Relaxed structures from a DFT study of a Ga vacancy near the interface of Al2O3 on GaN(0001)

They can include metastable forms and reference structures, such as a clean host or a free molecule. Learned potentials proposed many of the starting structures, and made any amorphous part.

A periodic cell (Al104Ga149H8N150O158, charge +3), relaxed in HSE06:
569
Lattice="11.037 11.47 0 -11.92 11.47 0 -0.3313 -0.3754 23.6772" pbc="T T T"
N -3.646 5.487 0.048
N 0.793 10.108 0.029
N 0.346 21.559 0.036
N 2.516 4.014 0.087
N -0.524 4.771 0.117
N -3.188 13.946 0.114
N 8.286 13.922 0.118
N 2.073 15.478 0.074
N -0.976 16.267 0.121
N -4.072 16.981 0.051
N 0.333 1.682 0.193
N 4.73 6.276 0.205
N -4.548 8.56 0.152
N 6.951 8.558 0.162
N -7.589 9.368 0.182
N 3.886 9.354 0.203
N 6.082 11.637 0.237
N -5.395 11.652 0.236
N -0.116 13.17 0.184
N 4.294 17.738 0.167
N 1.684 7.056 0.263
N -2.343 10.916 0.271
N 9.149 10.89 0.279
N 1.232 18.535 0.251
N -1.883 19.309 0.29
N -1.451 7.834 0.4
Ga -1.928 5.931 0.75
Ga -8.947 10.633 0.732
Ga 2.547 10.642 0.745
Ga 4.702 12.95 0.664
Ga -6.773 12.967 0.669
Ga -9.767 13.668 0.692
Ga 1.707 13.67 0.695
Ga -4.576 15.224 0.67
Ga 6.888 15.189 0.662
Ga 3.853 15.939 0.74
Ga -1.01 2.987 0.755
Ga 4.303 4.474 0.758
Ga 1.219 5.243 0.807
Ga -4.948 6.75 0.759
Ga 0.401 8.391 0.787
Ga -2.863 9.151 0.835
Ga -5.842 9.845 0.817
Ga 5.654 9.825 0.83
Ga -0.522 11.358 0.781
Ga -3.64 12.231 0.839
Ga 7.845 12.189 0.845
Ga -1.452 14.494 0.764
Ga 0.772 16.717 0.793
Ga -2.354 17.483 0.797
Ga -5.374 18.228 0.782
Ga 3.024 19.046 0.808
Ga -0.109 19.828 0.827
Ga -0.962 22.8 0.791
Ga 3.469 7.576 0.86
Ga 8.675 9.085 0.879
N 2.103 2.21 2.674
N -0.984 2.963 2.718
N 4.292 4.499 2.729
N -4.955 6.79 2.732
N 6.499 6.795 2.749
N -8.947 10.628 2.704
N 2.531 10.628 2.7
N -0.543 11.392 2.717
N 10.946 11.37 2.736
N -6.744 12.921 2.667
N 4.734 12.912 2.66
N 1.662 13.677 2.67
N -1.428 14.456 2.717
N -4.538 15.212 2.677
N 6.946 15.195 2.676
N 3.857 15.964 2.709
N 0.777 16.738 2.739
N 1.212 5.289 2.785
N -1.878 5.986 2.755
N 3.371 7.562 2.827
Ga -1.434 7.813 2.841
N 0.353 8.361 2.757
N -2.785 9.118 2.805
N 8.709 9.091 2.806
N -5.841 9.863 2.762
N 5.626 9.851 2.772
N -3.646 12.178 2.773
N 7.835 12.155 2.776
N -2.324 17.494 2.752
N 2.988 19.036 2.751
N -0.096 19.801 2.765
Ga 0.353 1.681 3.345
Ga -3.667 5.489 3.33
Ga -8.494 12.407 3.333
Ga 2.979 12.411 3.341
Ga -6.287 14.694 3.33
Ga 5.179 14.681 3.315
Ga 4.302 17.742 3.347
Ga 2.546 3.975 3.354
Ga -0.536 4.72 3.366
Ga 4.737 6.28 3.374
Ga 1.596 7.078 3.445
Ga -4.553 8.569 3.376
Ga 6.944 8.573 3.406
Ga -7.628 9.359 3.356
Ga 3.846 9.372 3.383
Ga 0.785 10.161 3.449
Ga -2.298 10.926 3.364
Ga 9.171 10.878 3.391
Ga -5.423 11.669 3.356
Ga 6.052 11.653 3.36
Ga -0.097 13.185 3.354
Ga 8.273 13.94 3.355
Ga -3.201 13.979 3.355
Ga 2.094 15.451 3.352
Ga -0.989 16.233 3.38
Ga -4.094 16.982 3.357
Ga 1.22 18.515 3.386
Ga -1.871 19.277 3.385
Ga 0.347 21.577 3.393
N 0.362 1.664 5.31
N 2.543 3.972 5.322
N -0.522 4.692 5.333
N -3.63 5.52 5.296
N 4.703 6.303 5.334
N -4.512 8.579 5.332
N -7.619 9.348 5.313
N 3.847 9.359 5.34
N 0.795 10.2 5.312
N -2.291 10.928 5.323
N 9.184 10.876 5.342
N 6.072 11.65 5.314
N -5.399 11.654 5.315
N -8.49 12.395 5.298
N 2.996 12.427 5.302
N -0.111 13.199 5.315
N 8.293 13.931 5.321
N -3.186 13.97 5.318
N -6.283 14.699 5.297
N 5.193 14.698 5.282
N 2.095 15.462 5.315
N -0.987 16.238 5.337
N -4.091 17.001 5.313
N 4.327 17.761 5.307
N 1.223 18.51 5.337
N -1.862 19.282 5.338
N 0.345 21.563 5.34
N 6.954 8.591 5.352
N 1.494 7.09 5.559
Ga 4.32 4.497 5.94
Ga 2.495 10.636 5.937
Ga -6.738 12.923 5.948
Ga 4.741 12.914 5.939
Ga 6.929 15.155 5.947
Ga 3.862 15.968 5.92
Ga 2.983 19.028 5.948
Ga -0.969 2.861 5.982
Ga -4.963 6.787 5.96
Ga 6.516 6.805 5.953
Ga 3.441 7.611 6.014
Ga 8.74 9.086 5.974
Ga -5.896 9.893 5.954
Ga 5.628 9.873 5.959
Ga -8.943 10.62 5.972
Ga -0.477 11.385 5.955
Ga 7.841 12.128 5.958
Ga -3.65 12.222 5.955
Ga -9.806 13.635 5.978
Ga 1.659 13.674 5.956
Ga -1.413 14.458 5.97
Ga -4.522 15.229 5.952
Ga 0.776 16.732 5.982
Ga -2.319 17.504 5.964
Ga -0.1 19.781 5.985
Ga -0.969 22.823 5.992
Ga 1.219 5.125 6.051
Ga -1.935 5.659 6.063
Ga -2.972 9.366 6.05
N 0.37 7.615 6.206
N 0.391 7.805 7.452
N -0.953 2.926 7.935
N -4.059 3.727 7.891
N 4.325 4.499 7.88
N -1.88 5.957 7.91
N -4.927 6.802 7.892
N 6.559 6.809 7.896
N -8.044 7.564 7.896
N 3.485 7.57 7.934
N -2.685 9.082 7.884
N -5.829 9.87 7.895
N 5.641 9.88 7.906
N -8.935 10.61 7.919
N 2.562 10.63 7.914
N -11.986 11.358 7.946
N -0.514 11.386 7.938
N -3.614 12.13 7.906
N 7.862 12.131 7.908
N -6.734 12.908 7.894
N 4.754 12.92 7.889
N -9.811 13.634 7.934
N 1.661 13.667 7.93
N -1.405 14.431 7.936
N -4.499 15.206 7.901
N 3.878 15.975 7.864
N -2.308 17.491 7.915
N -0.089 19.775 7.939
N -3.15 20.556 7.923
N 1.24 5.17 7.984
N 0.779 16.726 7.956
Ga -2.738 2.431 8.547
Ga -6.719 6.288 8.493
Ga 4.822 6.274 8.512
Ga -1.439 7.734 8.485
Ga -4.522 8.593 8.531
Ga 6.99 8.614 8.522
Ga -7.613 9.348 8.544
Ga -3.178 13.929 8.546
Ga -6.267 14.689 8.51
Ga 5.193 14.7 8.508
Ga 2.131 15.453 8.542
Ga 0.362 1.637 8.641
Ga 2.618 3.907 8.573
Ga -0.551 4.685 8.624
Ga -3.674 5.495 8.586
Ga 1.816 6.928 8.568
Ga 3.895 9.373 8.562
Ga -10.68 10.067 8.62
Ga -2.265 10.909 8.598
Ga 9.203 10.867 8.582
Ga -5.401 11.667 8.561
Ga 6.087 11.666 8.554
Ga -8.481 12.371 8.589
Ga 3.018 12.439 8.581
Ga -0.093 13.194 8.631
Ga -1.011 16.23 8.584
Ga -4.061 16.996 8.565
Ga 1.237 18.52 8.577
Ga -1.848 19.256 8.589
Ga 0.884 10.389 8.699
N -6.683 6.309 10.409
N 4.801 6.309 10.425
N -1.367 7.748 10.423
N -4.469 8.656 10.438
N -6.273 14.714 10.43
N 5.2 14.722 10.428
N -2.724 2.455 10.475
N 2.624 3.96 10.517
N -3.65 5.527 10.521
N 1.715 7.017 10.508
N 7 8.666 10.451
N -7.609 9.364 10.477
N 3.867 9.377 10.485
N -2.246 10.875 10.518
N 9.231 10.884 10.525
N -5.422 11.709 10.503
N 6.064 11.717 10.493
N -8.507 12.381 10.537
N 2.964 12.392 10.533
N -3.168 13.914 10.476
N 2.166 15.442 10.501
N -4.096 16.999 10.525
N -1.84 19.22 10.541
N 0.357 1.629 10.625
N -0.588 4.732 10.561
N -10.663 10.01 10.581
N 0.815 10.011 10.555
N -0.087 13.099 10.626
N -1.037 16.211 10.555
N 1.267 18.494 10.556
Ga 1.245 5.194 11.01
Ga 0.789 16.684 11.012
Ga -4.079 3.704 11.063
Ga -4.962 6.858 11.079
Ga 6.532 6.871 11.091
Ga -7.981 7.577 11.087
Ga 3.522 7.588 11.083
Ga -2.682 9.093 11.063
Ga -5.839 9.916 11.071
Ga 5.656 9.927 11.074
Ga -4.515 15.185 11.055
Ga -7.517 16.013 11.09
Ga 3.94 16.018 11.078
Ga -3.131 20.578 11.1
Ga -0.994 2.908 11.166
Ga 0.356 8.214 11.22
Ga -8.928 10.599 11.218
Ga 2.578 10.613 11.233
Ga -3.636 12.14 11.178
Ga 7.855 12.136 11.175
Ga -6.766 12.987 11.175
Ga 4.728 12.982 11.162
Ga -9.782 13.662 11.212
Ga 1.693 13.687 11.216
Ga -1.44 14.403 11.156
Ga -1.926 6.012 11.264
Ga -11.975 11.261 11.306
Ga -0.513 11.279 11.322
Ga -2.377 17.493 11.284
Ga -0.093 19.699 11.262
H -3.57 12.057 12.712
H 7.894 12.114 12.713
O 1.105 5.024 12.828
O -4.87 7.383 12.826
O 6.599 7.418 12.843
O 0.664 16.507 12.839
O -7.575 7.491 12.88
O 3.904 7.533 12.877
O -2.362 8.919 12.872
O -6.14 9.981 12.878
O 5.332 10.038 12.876
O -7.141 13.437 12.933
O 4.385 13.358 12.935
O -4.593 14.824 12.868
O 6.879 14.831 12.875
O 4.322 16.222 12.922
O -7.116 16.261 12.923
O -2.823 20.449 12.927
O 1.844 2.445 13.036
O 1.405 13.936 13.047
O -1.073 3.009 13.086
O -2.412 6.131 13.11
O 0.243 7.825 13.098
O -0.224 10.681 13.079
O -8.907 10.83 13.094
O 2.554 10.819 13.092
O -1.52 14.475 13.082
O -2.881 17.618 13.136
O -0.67 22.201 13.103
O -0.2 19.328 13.165
Al -3.317 7.666 13.663
Al -3.758 19.164 13.676
Al 0.531 3.583 13.794
Al -6.17 8.369 13.809
Al 5.313 8.433 13.817
Al 5.157 14.747 13.753
Al -6.303 14.778 13.753
Al 0.068 15.072 13.798
Al -2.752 2.906 13.897
Al 4.08 6.099 13.901
Al 0.868 6.38 13.928
Al -3.194 14.378 13.901
Al 3.595 17.529 13.919
Al 0.404 17.853 13.949
Al -7.308 10.873 13.953
Al 4.166 10.956 13.95
Al -0.898 9.181 14.067
Al -1.331 20.695 14.082
Al 1.14 11.082 14.335
Al -10.334 11.153 14.324
Al 2.379 13.847 14.549
Al -9.045 13.861 14.504
O 2.469 6.192 14.718
O -3.252 12.795 14.738
O -0.254 5.253 14.835
O -4.5 8.62 14.835
O 8.229 12.809 14.761
O -0.723 16.699 14.826
O 1.999 17.668 14.764
Al -2.109 5.739 14.91
O 6.987 8.649 14.855
Al -2.579 17.219 14.92
O -6.371 6.85 15.044
O -7.213 9.404 14.98
O 4.278 9.47 14.972
O -6.374 11.94 14.996
O 5.114 11.969 15.03
O -7.774 15.049 14.996
O 3.678 15.025 14.999
O 5.089 6.904 15.069
O -1.843 7.625 15.082
O -2.268 19.108 15.103
O 0.446 0.795 15.218
O -2.499 4.039 15.174
O 0.689 9.535 15.21
O -2.044 10.239 15.174
O 9.469 10.279 15.231
O -8.854 12.21 15.208
O -0.006 12.201 15.197
O 2.63 12.18 15.198
O -5.238 14.445 15.216
O 6.229 14.458 15.224
O -2.941 15.503 15.184
O 0.278 21.104 15.234
O 1.397 3.15 15.336
Al -1.769 11.959 15.368
Al 9.732 12.009 15.393
O 0.898 14.586 15.362
Al -4.885 12.641 15.581
Al 6.605 12.656 15.606
O -3.921 5.964 15.673
O -4.393 17.426 15.658
Al -3.519 9.647 15.92
Al 7.99 9.659 15.943
Al -4.975 7.328 16.121
Al 6.523 7.35 16.129
Al -4.011 4.242 16.282
Al -4.457 15.702 16.29
Al 2.504 6.532 16.452
O -4.207 11.101 16.547
Al -7.408 12.314 16.494
Al 4.085 12.319 16.514
Al 1.976 17.958 16.516
Al -0.083 5.182 16.637
O 7.271 11.104 16.565
Al 0.178 13.426 16.645
Al -0.609 16.528 16.634
Al 0.656 2.049 16.65
Al -7.412 9.155 16.67
Al 4.114 9.198 16.661
Al -7.591 15.428 16.725
Al 3.904 15.422 16.727
O -1.132 1.573 16.816
O 0.78 6.708 16.753
O 2.671 8.23 16.824
O -1.593 12.914 16.828
O -8.899 8.217 16.851
Al 0.95 8.89 16.854
O 0.303 17.954 16.895
Al 0.538 20.584 16.892
O -1.696 5.845 16.97
Al -1.903 7.614 17.027
O -2.193 17.298 16.954
Al -2.291 19.082 17.028
O -3.532 8.293 17.077
O 7.988 8.291 17.08
O -5.767 12.905 17.191
O 5.73 12.926 17.219
O -6.159 8.044 17.349
O -8.107 13.835 17.288
O 3.375 13.828 17.283
O 3.193 5.216 17.391
O 5.36 8.087 17.36
O -0.759 8.896 17.428
O -6.012 15.992 17.358
O 5.48 15.994 17.362
O 2.79 16.677 17.412
O -1.144 20.376 17.438
O 0.139 3.689 17.518
O -7.499 10.756 17.456
O 4.002 10.773 17.483
O -0.462 15.018 17.512
O -2.968 3.854 17.772
O -3.419 15.296 17.773
Al -1.975 2.461 18.042
Al -2.355 13.937 18.017
Al -4.77 11.838 18.067
Al 6.698 11.823 18.083
O 1.083 12.855 18.116
O -10.418 12.917 18.16
O 1.511 9.784 18.443
O -9.924 9.874 18.474
Al -2.414 5.367 18.717
O -3.419 12.654 18.744
Al -2.868 16.834 18.699
O 8.051 12.644 18.758
O -1.809 7.197 19.016
Al -8.621 13.801 18.979
Al 2.822 13.775 18.96
O -2.226 18.689 18.994
Al -6.416 7.679 19.066
Al 5.064 7.691 19.064
Al -1.199 9.338 19.097
Al -1.642 20.795 19.112
O -5.569 10.795 19.242
Al 1.097 11.409 19.167
Al -10.387 11.468 19.211
Al -6.04 16.117 19.181
Al 5.436 16.108 19.188
O 5.912 10.793 19.27
O -0.635 11.041 19.291
O -1.073 22.515 19.297
Al 0.326 3.483 19.373
O 2.157 3.694 19.401
Al 2.912 5.344 19.381
O -6.838 6.014 19.425
O 4.629 6.021 19.396
O 1.619 6.646 19.435
O -7.736 8.82 19.426
O 3.733 8.815 19.441
O -2.787 10.121 19.413
O 8.689 10.127 19.384
Al 4.098 10.649 19.379
Al -7.39 10.659 19.354
Al -0.146 14.951 19.391
O 1.677 15.146 19.353
Al 2.478 16.787 19.372
O -0.929 2.231 19.475
O -0.795 4.957 19.53
O -1.366 13.677 19.501
O -1.223 16.436 19.452
O 1.227 18.12 19.457
O -8.526 12.082 19.606
O 2.94 12.054 19.602
Al 1.494 19.925 19.645
O -3.956 5.202 19.716
Al 1.922 8.446 19.651
Al -2.059 11.99 19.683
Al 9.425 11.988 19.688
O 4.347 14.748 19.667
O -7.107 14.751 19.677
O -4.403 16.681 19.705
Al -0.645 18.144 19.81
Al -0.241 6.684 19.866
O -4.99 8.098 19.946
Al -4.372 9.691 19.872
Al 7.117 9.683 19.879
O 6.48 8.101 19.957
O 0.073 8.516 20.107
O -0.334 19.983 20.074
O -10.345 11.198 21.138
O 1.131 11.164 21.12
O 0.534 3.611 21.319
O 3.028 5.172 21.321
O -7.505 10.628 21.325
O 3.963 10.614 21.34
O 0.08 15.102 21.314
O 2.592 16.603 21.3
O -2.606 12.115 21.415
O 8.879 12.114 21.417
O -5.197 13.574 21.364
O 6.277 13.573 21.352
O 2.019 8.627 21.476
O -9.45 8.657 21.466
O 2.947 13.75 21.545
Al 4.776 14.414 21.538
O 5.348 16.243 21.542
O -2.534 3.858 21.602
Al -3.897 5.123 21.634
O -0.715 6.337 21.616
O -4.256 9.758 21.646
O 7.241 9.757 21.648
O -8.512 13.766 21.563
Al -6.687 14.429 21.552
O -2.971 15.343 21.589
O -6.134 16.26 21.555
Al -4.334 16.612 21.648
O -1.145 17.799 21.554
O -6.663 7.643 21.747
Al -8.758 11.934 21.669
Al 2.704 11.919 21.663
O -3.909 18.396 21.734
O -1.89 20.739 21.747
O -3.47 6.918 21.77
O 4.818 7.642 21.764
O -1.468 9.247 21.811
Al 0.464 9.587 21.754
Al 0.029 21.068 21.76
Al 2.235 3.654 21.852
Al -0.878 4.514 21.878
Al -4.868 8.069 21.877
Al 6.62 8.071 21.897
Al -3.582 13.622 21.902
Al 7.888 13.604 21.905
Al 1.78 15.111 21.856
Al -1.324 16.004 21.911
Al 4.464 5.906 22.016
Al -7.828 9.009 21.998
Al 3.643 8.994 22.014
Al 4.02 17.366 21.974
Al -2.729 10.487 22.119
Al 8.764 10.48 22.134
Al -2.299 19.003 22.139
Al -1.873 7.529 22.208
H -0.468 12.785 22.842
H -0.016 1.286 22.851
H 1.383 6.696 22.922
H -5.694 11.247 22.893
H 5.787 11.222 22.895
H 0.894 18.187 22.91
N 2.637 11.986 23.646
N -8.835 11.988 23.654
N -6.671 14.347 23.667
N 4.799 14.332 23.655
